Relaxed structures from a DFT study of these cases:
- bulk polar (Pca21) Hf0.5Zr0.5O2; ordered alloy, at +2% biaxial strain in its (111) plane
- bulk hcp Ru; stress-free
- a shorted capacitor of polar (Pca21) Hf0.5Zr0.5O2 (111) between Ru(0001) electrodes; 6 cation planes thick, ordered alloy, at +2% biaxial strain, hcp Ru strained to fit the film, abrupt single-domain model

They can include metastable forms, forms that only their symmetry keeps from distorting, and reference structures, such as a clean host or a free molecule. Many lattices were held, and may come from another functional. Learned potentials proposed many of the starting structures, and made any amorphous part.

The film's bulk crystal (2 Hf, 8 O and 2 Zr atoms), relaxed in r2SCAN+rVV10 with the lattice of its (111) plane held:
12
Lattice="3.8611 2.1692 2.9027 -3.5541 2.1692 2.9027 0.0019 -4.1823 2.9027" pbc="T T T"
O -0.589 0.389 1.72
O 1.818 1.199 2.769
Hf -1.713 -0.87 3.014
O 0.269 -1.168 3.828
O -1.757 1.262 3.768
O 2.685 -0.407 4.938
O 0.445 2.198 5.031
O -1.925 -0.925 5.107
Zr -0.01 -2.037 5.747
Zr -1.452 1.216 5.856
O 0.268 0.019 6.347
Hf 0.262 0.055 8.536

A periodic stack of film and electrode (12 Hf, 48 O, 42 Ru and 12 Zr atoms), relaxed in r2SCAN+rVV10 with its third lattice vector free:
114
Lattice="-3.556 6.3515 0 -7.4152 0 0 1.6969 1.425 30.3984" pbc="T T T"
Hf -9.116 3.304 0.12
O -3.615 2.044 0.461
O -7.063 2.996 0.928
O -9.198 5.516 0.9
O -0.619 0.401 1.685
O -4.698 3.837 1.915
O -6.935 6.38 2.042
O -1.903 3.259 2.197
Hf -3.607 2.088 2.679
O -5.572 1.208 2.757
Zr -7.405 2.154 2.822
Zr -8.845 5.406 2.947
Hf -5.26 5.481 3.009
O -7.105 4.215 3.421
O -1.761 1.254 3.738
O -3.276 5.203 3.793
O -4.141 2.592 4.562
O -8.246 5.963 4.908
O -6.955 2.204 4.999
O -5.457 5.435 5.103
O -1.715 3.386 5.613
Hf -7.134 4.24 5.616
Zr -3.548 4.322 5.723
Zr -1.431 1.222 5.83
Hf -5.25 1.312 5.894
O -3.25 6.381 6.315
O -5.293 3.426 6.637
O -3.269 1.04 6.697
O -7.686 4.741 7.496
O -0.828 1.792 7.798
O -3.082 4.369 7.89
O -5.454 1.248 7.99
O -5.267 5.562 8.476
Hf -3.278 6.411 8.51
Zr -7.104 6.489 8.625
Zr -4.98 3.404 8.732
Hf -1.384 3.483 8.802
O -3.247 2.197 9.22
O -6.812 3.201 9.614
O -8.859 5.598 9.554
O -0.298 0.568 10.391
O -4.35 4.003 10.65
O -6.636 6.503 10.784
O -1.574 3.427 10.908
O -5.262 1.354 11.407
Hf -3.269 2.222 11.385
Zr -7.113 2.28 11.516
Zr -8.513 5.546 11.649
Hf -4.93 5.634 11.741
O -6.731 4.347 12.165
O -1.489 1.412 12.456
O -2.942 5.443 12.535
O -3.932 2.869 13.154
O -7.813 6.155 13.568
O -6.705 2.289 13.656
O -5.104 5.636 13.895
O -1.362 3.638 14.228
Hf -6.836 4.374 14.325
Zr -3.269 4.412 14.434
Hf -4.952 1.444 14.526
Zr -1.056 1.369 14.537
O -2.765 6.533 15.074
O -2.997 1.642 15.185
O -5.096 3.489 15.221
Ru -9.587 6.757 17.125
Ru -3.143 1.405 17.201
Ru -0.577 2.377 17.243
Ru -5.319 3.301 17.234
Ru -7.419 5.006 17.217
Ru -2.585 4.144 17.285
Ru -4.724 5.934 17.254
Ru -4.835 1.684 19.178
Ru -6.314 6.226 19.239
Ru -3.626 7.153 19.231
Ru -2.142 2.588 19.271
Ru -6.908 3.54 19.27
Ru -4.211 4.42 19.262
Ru -1.545 5.344 19.262
Ru -3.265 1.395 21.313
Ru -0.557 2.308 21.324
Ru -5.314 3.198 21.312
Ru -2.634 4.126 21.328
Ru -7.393 5.044 21.335
Ru -4.72 5.952 21.32
Ru -9.457 6.865 21.309
Ru -4.834 1.687 23.437
Ru -2.134 2.603 23.42
Ru -6.915 3.512 23.433
Ru -4.235 4.411 23.414
Ru -1.557 5.344 23.445
Ru -6.314 6.224 23.434
Ru -3.61 7.149 23.447
Ru -3.22 1.416 25.482
Ru -0.577 2.293 25.54
Ru -5.333 3.222 25.488
Ru -2.645 4.13 25.479
Ru -7.421 5.012 25.541
Ru -4.694 5.935 25.503
Ru -2.054 6.856 25.579
Ru -4.696 1.828 27.514
Ru -2.141 2.586 27.491
Ru -6.898 3.437 27.534
Ru -4.198 4.425 27.455
Ru -6.276 6.209 27.453
Ru -1.624 5.322 27.579
Ru -3.727 7.102 27.619
O -6.255 5.977 29.411
O -4.08 2.506 29.588
O 0.594 3.069 29.57
O -1.659 5.696 29.675
O -3.869 6.877 29.934
Hf -1.898 7.725 30.234
Zr -3.59 4.678 30.307
Zr -5.794 7.769 30.309
